Relaxed structures: P21/m Bi2In4S9(001) on Fd-3m La2Zr2O7(110)

2 cells of Bi2In4S9(001) on 1 of La2Zr2O7(110), with [010] along [1-10]; the film is strained by −2.9% and −3.1% in the plane and +2.7% along its normal. The learned potential PET-MAD placed the film on the substrate, for up to three pairs of terminations. DFT then relaxed up to 6 Å on each side of the interface, with the rest of the substrate held and the rest of the film rigid, and the same atoms of each slab alone.

The strained slab of P21/m Bi2In4S9(001) alone (16 Bi, 32 In and 72 S atoms), relaxed in r2SCAN+rVV10:
120
Lattice="7.6252 0 0 0 10.7837 0 0 0 50.4" pbc="T T F"
Bi 3.806 1.941 6.595
Bi 7.619 1.941 6.595
S 1.9 0.246 6.862
S 5.712 0.246 6.862
S 3.807 2.758 8.956
S 7.619 2.758 8.956
In 1.901 1.19 10.012
In 5.713 1.19 10.012
S 3.808 10.23 9.987
S 7.62 10.23 9.987
S 1.903 2.479 12.102
S 5.716 2.479 12.102
In 3.809 9.225 12.204
In 7.622 9.225 12.204
S 1.903 7.857 12.879
S 5.716 7.857 12.879
In 3.81 2.461 13.796
In 7.622 2.461 13.796
S 3.81 5.01 13.809
S 7.622 5.01 13.809
S 3.81 10.708 14.234
S 7.622 10.708 14.234
In 1.904 9.237 15.277
In 5.716 9.237 15.277
Bi 1.903 5.222 15.64
Bi 5.716 5.222 15.64
S 1.903 2.606 15.766
S 5.716 2.606 15.766
S 3.811 7.709 16.165
S 7.623 7.709 16.165
S 1.902 10.36 17.604
S 5.715 10.36 17.604
S 3.81 4.678 18
S 7.623 4.678 18
Bi 3.811 2.057 18.133
Bi 7.624 2.057 18.133
In 3.81 8.83 18.489
In 7.623 8.83 18.489
S 1.905 7.431 19.575
S 5.717 7.431 19.575
In 1.906 4.905 19.938
In 5.719 4.905 19.938
S 1.905 2.322 19.983
S 5.718 2.322 19.983
S 3.81 10.177 20.866
S 7.622 10.177 20.866
S -0.001 4.893 21.602
S 3.812 4.893 21.602
In 1.903 8.887 21.713
In 5.716 8.887 21.713
Bi 3.81 2.022 23.464
Bi 7.623 2.022 23.464
S 1.903 7.672 23.824
S 5.716 7.672 23.824
S 1.901 0.202 23.863
S 5.714 0.202 23.863
In 3.811 5.997 23.878
In 7.623 5.997 23.878
S 1.906 4.09 24.305
S 5.718 4.09 24.305
S 3.808 2.01 26.102
S 7.621 2.01 26.102
In 1.902 0.111 26.524
In 5.714 0.111 26.524
S 3.809 5.909 26.537
S 7.622 5.909 26.537
S 3.809 9.218 26.577
S 7.622 9.218 26.577
Bi 1.905 4.09 26.937
Bi 5.718 4.09 26.937
In 3.81 8.019 28.699
In 7.623 8.019 28.699
S 1.905 1.209 28.806
S 5.718 1.209 28.806
S 1.904 6.717 29.533
S 5.717 6.717 29.533
S 3.81 3.791 30.423
S 7.622 3.791 30.423
In -0.001 1.209 30.468
In 3.812 1.209 30.468
S 3.81 9.463 30.836
S 7.623 9.463 30.836
In 1.904 8.058 31.914
In 5.716 8.058 31.914
Bi 1.903 4.044 32.277
Bi 5.716 4.044 32.277
S 1.903 1.427 32.403
S 5.716 1.427 32.403
S 3.811 6.53 32.802
S 7.623 6.53 32.802
S 1.902 9.182 34.241
S 5.715 9.182 34.241
S 3.81 3.5 34.637
S 7.623 3.5 34.637
Bi 3.811 0.879 34.77
Bi 7.624 0.879 34.77
In 3.81 7.652 35.126
In 7.623 7.652 35.126
S 1.905 6.253 36.212
S 5.717 6.253 36.212
S 1.903 1.139 36.59
S 5.716 1.139 36.59
In 1.907 3.695 36.615
In 5.72 3.695 36.615
S 3.81 9.1 37.512
S 7.622 9.1 37.512
In 1.903 7.76 38.232
In 5.716 7.76 38.232
S 0.001 3.688 38.295
S 3.813 3.688 38.295
In 3.802 4.952 40.421
In 7.614 4.952 40.421
S 1.895 6.701 40.409
S 5.707 6.701 40.409
S 1.902 3.364 41.435
S 5.714 3.364 41.435
S 3.805 5.873 43.457
S 7.617 5.873 43.457
Bi 1.897 4.192 43.802
Bi 5.71 4.192 43.802
